Relaxed surfaces of Mg3ScAl5C6 (P31m)

Miller indices refer to the conventional cell with roughly a = 5.9 Å, c = 5.8 Å. A slab's termination, or an adsorbate's site, needn't be the most stable one. Unless it was free, the lattice is the bulk crystal's, which may come from another functional.

A (0001) slab (10 Al, 12 C, 6 Mg and 2 Sc atoms), relaxed in r2SCAN with the first 12 atoms held:
30
Lattice="5.9723 0 0 -2.9862 5.1722 0 0 0 24.7671" pbc="T T F"
C 0 0 11.049
C 2.986 1.724 11.043
C 0 3.448 11.043
Al 2.01 0 11.517
Al -1.005 1.741 11.517
Al 1.981 3.431 11.517
Sc 0 0 13.318
Al 2.986 1.724 13.251
Al 0 3.448 13.251
C 2.115 0 13.725
C -1.057 1.832 13.725
C 1.929 3.341 13.725
Sc 0 0 7.095
Al 2.986 1.724 7.559
Al 0 3.448 7.559
C 2.039 0 7.929
C -1.019 1.765 7.929
C 1.967 3.407 7.929
Mg 4.048 0 9.472
Mg 0.962 1.667 9.472
Mg -2.024 3.506 9.472
Mg 3.883 0 15.289
Mg 1.045 1.81 15.289
Mg -1.941 3.362 15.289
C 0 0 16.883
C 2.986 1.724 16.881
C 0 3.448 16.881
Al 1.977 0 17.275
Al -0.988 1.712 17.275
Al 1.998 3.46 17.275

A (10-10) slab (10 Al, 12 C, 6 Mg and 2 Sc atoms), relaxed in r2SCAN:
30
Lattice="5.8006 0 0 0 5.9723 0 0 0 23.7353" pbc="T T F"
C 4.052 4.108 7.47
Al 3.556 5.961 7.601
C 1.542 0.02 7.747
Mg 0.172 1.736 7.722
Al 2.041 4.096 7.66
Mg 5.73 5.063 9.137
C 4.275 0.88 9.242
Sc 3.852 2.971 9.203
C 1.517 2.94 9.272
Al 2.045 0.955 9.409
Al 3.815 0.004 11.032
Al 2.065 4.015 10.977
C 1.623 0.002 11.096
Mg 0.054 2.022 11.113
C 4.282 4.044 11.077
C 1.623 2.988 12.639
Mg 0.054 5.008 12.622
C 4.282 1.058 12.658
Al 3.815 2.99 12.703
Al 2.065 1.029 12.759
Al 2.045 3.941 14.326
C 4.275 3.866 14.494
C 1.517 5.927 14.463
Sc 3.852 5.957 14.532
Mg 5.73 2.077 14.599
C 1.542 3.006 15.989
Mg 0.172 4.722 16.013
Al 2.041 1.11 16.075
Al 3.556 2.975 16.134
C 4.052 1.122 16.265

A (2-1-11) slab (20 Al, 24 C, 12 Mg and 4 Sc atoms), relaxed in r2SCAN with the first 27 atoms held:
60
Lattice="8.3256 0 0 1.8992 8.1061 0 0 0 24.5833" pbc="T T F"
Al 0.691 0.548 10.131
C 7.265 1.359 10.782
C 5.128 4.065 10.785
C 2.981 6.763 10.782
Mg 8.832 7.002 10.88
Mg 4.791 1.5 10.998
Mg 2.554 4.322 10.998
C 8.509 4.409 11.069
C 6.233 7.279 11.069
C 2.192 1.738 11.235
Al 8.804 2.579 11.792
Sc 6.709 5.318 11.823
Al 4.519 7.983 11.792
Al 6.874 1.071 12.76
Al 4.732 3.752 12.786
Al 2.611 6.449 12.76
C 5.123 1.861 13.437
C 2.981 4.563 13.437
C 9.169 7.269 13.44
Mg 2.649 2.1 13.535
C 8.376 2.377 13.724
Mg 8.832 4.704 13.653
Mg 6.595 7.526 13.653
C 4.225 7.612 13.724
C 6.233 4.942 13.89
Al 6.661 3.081 14.447
Al 4.519 5.783 14.447
Al 2.856 0.018 7.638
Al 0.669 2.776 7.638
Al 6.931 5.495 7.69
C 1.069 0.848 8.124
C 7.26 3.591 8.112
C 5.153 6.249 8.112
Mg 6.773 0.879 8.219
Mg 4.741 3.759 8.164
Mg 2.401 6.394 8.219
C 4.443 1.183 8.334
C 2.165 4.056 8.334
C 8.367 6.633 8.536
Sc 2.71 2.148 9.138
Al 8.84 4.789 9.154
Al 6.679 7.514 9.154
Al 6.882 3.218 10.077
Al 4.703 5.967 10.077
Sc 0.532 0.422 14.548
Al 4.701 1.599 15.378
Al 2.63 4.212 15.378
Al 8.701 6.898 15.393
C 2.963 2.349 16.042
C 9.215 5.057 16.027
C 7.025 7.818 16.027
Mg 6.639 5.263 16.193
Mg 8.856 2.812 16.3
Mg 4.758 7.981 16.3
C 6.228 2.755 16.443
C 4.103 5.436 16.443
C 10.211 8.095 16.613
Al 6.598 0.847 16.889
Al 2.33 6.231 16.889
Sc 4.373 3.466 17.337

A (2-1-12) slab (25 Al, 30 C, 15 Mg and 5 Sc atoms), relaxed in r2SCAN with the first 30 atoms held:
75
Lattice="8.3256 0 0 0 10.3444 0 0 0 25.3026" pbc="T T F"
C 1.567 3.341 11.104
C 1.567 7.004 11.104
C 1.433 0 11.233
Al 0.478 1.724 11.5
Sc 0.525 5.172 11.549
Mg 3.394 5.172 11.519
Al 0.478 8.62 11.5
Al 6.174 1.741 11.636
Mg 3.299 1.801 11.611
Mg 3.299 8.544 11.611
Al 6.174 8.603 11.636
Al 6.153 5.172 11.657
C 5.128 0 12.001
C 5.123 3.448 11.997
C 5.123 6.896 11.997
C 7.751 1.832 13.184
C 7.751 8.513 13.184
C 7.617 5.172 13.314
Mg 1.252 0 13.599
Sc 6.709 0 13.629
Al 6.661 3.448 13.58
Al 6.661 6.896 13.58
Al 4.011 0 13.737
Mg 1.157 3.372 13.692
Al 4.032 3.431 13.717
Al 4.032 6.913 13.717
Mg 1.157 6.973 13.692
C 2.981 1.724 14.077
C 2.986 5.172 14.082
C 2.981 8.62 14.077
Mg 8.106 8.647 7.611
Al 2.015 1.714 7.687
Al 2.007 5.191 7.742
Al 2.392 8.578 7.669
C 1.248 3.443 7.924
C 1.232 6.995 7.887
C 1.256 10.23 7.886
C 3.858 8.497 9.04
C 3.748 1.814 9.061
C 3.588 5.186 9.144
Mg 5.542 0.098 9.44
Al 2.647 3.436 9.44
Al 8.207 3.415 9.362
Mg 5.295 3.518 9.432
Mg 5.34 6.755 9.389
Al 8.287 6.839 9.504
Al 2.683 6.91 9.472
Sc 2.807 10.328 9.514
Al 0.027 0.077 9.56
C 7.228 5.168 9.95
C 7.31 8.64 9.855
C 7.266 1.707 9.964
C 5.643 3.342 15.279
C 5.569 6.962 15.416
C 5.411 10.333 15.508
Mg 7.489 5.148 15.631
Al 4.446 8.605 15.634
Al 1.857 1.684 15.733
Al 4.503 1.794 15.719
Mg 7.483 1.915 15.722
Al 1.807 5.202 15.709
Al 1.8 8.688 15.708
Sc 4.526 5.071 15.841
Mg 7.407 8.507 15.799
C 0.729 0.011 15.996
C 0.775 6.942 16.01
C 0.906 3.451 16.09
C 3.168 1.644 17.356
C 3.136 8.635 17.388
Al 2.382 3.466 17.524
C 3.099 5.319 17.524
Al 2.015 6.941 17.532
Mg 4.595 10.331 17.641
Mg 4.639 7.009 17.839
Sc 1.775 0.035 17.868
